Relaxed structures: LaFeAl4

Films of LaFeAl4 with (001) faces were cut to different thicknesses. Each has the bulk's composition, and bare surfaces. Indices refer to the conventional cell of the ordered crystal (Pmma). The in-plane lattice was held at the bulk's, and all atoms relaxed.

The (001) surface of LaFeAl4 (Pmma), 6.9 Å film, spin-polarized, relaxed in r2SCAN:
12
Lattice="7.6786 0 0 0 4.0676 0 0 0 18.2984" pbc="T T F"
La 1.92 0 6.48
Al 4.366 2.034 7.081
Al 7.152 2.034 7.081
Fe 5.759 0 7.788
Al 1.92 2.034 8.886
Al 0 0 9.149
Al 3.839 0 9.149
Al 5.759 2.034 9.412
Fe 1.92 0 10.511
Al 0.527 2.034 11.217
Al 3.312 2.034 11.217
La 5.759 0 11.819

The (001) surface of LaFeAl4 (Pmma), 6.9 Å film, spin-polarized, relaxed in PBEsol:
12
Lattice="7.6391 0 0 0 4.0548 0 0 0 18.2984" pbc="T T F"
La 1.91 0 6.542
Al 4.359 2.027 7.087
Al 7.1 2.027 7.087
Fe 5.729 0 7.827
Al 1.91 2.027 8.892
Al 0 0 9.149
Al 3.82 0 9.149
Al 5.729 2.027 9.407
Fe 1.91 0 10.471
Al 0.539 2.027 11.212
Al 3.281 2.027 11.212
La 5.729 0 11.757

The (001) surface of LaFeAl4 (Pmma), 13.8 Å film, relaxed in r2SCAN:
24
Lattice="7.6786 0 0 0 4.0676 0 0 0 25.2123" pbc="T T F"
La 1.92 0 6.503
Al 4.429 2.034 7.067
Al 7.089 2.034 7.067
Fe 5.759 0 7.77
Al 1.92 2.034 8.834
Al 3.871 0 9.101
Al 7.647 0 9.101
Al 5.759 2.034 9.386
Fe 1.92 0 10.328
Al 0.547 2.034 11.11
Al 3.293 2.034 11.11
La 5.759 0 11.843
La 1.92 0 13.369
Al 4.386 2.034 14.102
Al 7.132 2.034 14.102
Fe 5.759 0 14.884
Al 1.92 2.034 15.826
Al 0.031 0 16.111
Al 3.808 0 16.111
Al 5.759 2.034 16.378
Fe 1.92 0 17.443
Al 0.589 2.034 18.145
Al 3.25 2.034 18.145
La 5.759 0 18.709

The (001) surface of LaFeAl4 (Pmma), 13.8 Å film, relaxed in PBEsol:
24
Lattice="7.6391 0 0 0 4.0548 0 0 0 25.2123" pbc="T T F"
La 1.91 0 6.577
Al 4.388 2.027 7.09
Al 7.07 2.027 7.09
Fe 5.729 0 7.798
Al 1.91 2.027 8.88
Al 3.845 0 9.139
Al 7.613 0 9.139
Al 5.729 2.027 9.417
Fe 1.91 0 10.397
Al 0.533 2.027 11.172
Al 3.287 2.027 11.172
La 5.729 0 11.838
La 1.91 0 13.374
Al 4.352 2.027 14.041
Al 7.106 2.027 14.041
Fe 5.729 0 14.815
Al 1.91 2.027 15.795
Al 0.026 0 16.074
Al 3.794 0 16.074
Al 5.729 2.027 16.333
Fe 1.91 0 17.415
Al 0.569 2.027 18.122
Al 3.251 2.027 18.122
La 5.729 0 18.636

The (001) surface of LaFeAl4 (Pmma), 20.7 Å film, relaxed in r2SCAN:
36
Lattice="7.6786 0 0 0 4.0676 0 0 0 32.1261" pbc="T T F"
La 1.92 0 6.467
Al 4.432 2.034 7.019
Al 7.086 2.034 7.019
Fe 5.759 0 7.734
Al 1.92 2.034 8.789
Al 3.871 0 9.056
Al 7.647 0 9.056
Al 5.759 2.034 9.338
Fe 1.92 0 10.274
Al 0.555 2.034 11.066
Al 3.285 2.034 11.066
La 5.759 0 11.787
La 1.92 0 13.357
Al 4.4 2.034 14.058
Al 7.118 2.034 14.058
Fe 5.759 0 14.772
Al 1.92 2.034 15.778
Al 0 0 16.063
Al 3.839 0 16.063
Al 5.759 2.034 16.348
Fe 1.92 0 17.354
Al 0.561 2.034 18.068
Al 3.278 2.034 18.068
La 5.759 0 18.769
La 1.92 0 20.339
Al 4.394 2.034 21.06
Al 7.124 2.034 21.06
Fe 5.759 0 21.852
Al 1.92 2.034 22.788
Al 0.031 0 23.07
Al 3.808 0 23.07
Al 5.759 2.034 23.337
Fe 1.92 0 24.392
Al 0.593 2.034 25.107
Al 3.246 2.034 25.107
La 5.759 0 25.659

The (001) surface of LaFeAl4 (Pmma), 20.7 Å film, relaxed in PBEsol:
36
Lattice="7.6391 0 0 0 4.0548 0 0 0 32.1261" pbc="T T F"
La 1.91 0 6.585
Al 4.391 2.027 7.087
Al 7.067 2.027 7.087
Fe 5.729 0 7.805
Al 1.91 2.027 8.879
Al 3.845 0 9.139
Al 7.614 0 9.139
Al 5.729 2.027 9.414
Fe 1.91 0 10.39
Al 0.54 2.027 11.175
Al 3.279 2.027 11.175
La 5.729 0 11.825
La 1.91 0 13.401
Al 4.362 2.027 14.037
Al 7.096 2.027 14.037
Fe 5.729 0 14.754
Al 1.91 2.027 15.79
Al 0 0 16.063
Al 3.82 0 16.063
Al 5.729 2.027 16.336
Fe 1.91 0 17.372
Al 0.543 2.027 18.089
Al 3.277 2.027 18.089
La 5.729 0 18.725
La 1.91 0 20.301
Al 4.36 2.027 20.952
Al 7.099 2.027 20.952
Fe 5.729 0 21.736
Al 1.91 2.027 22.712
Al 0.025 0 22.987
Al 3.794 0 22.987
Al 5.729 2.027 23.247
Fe 1.91 0 24.321
Al 0.572 2.027 25.039
Al 3.248 2.027 25.039
La 5.729 0 25.541
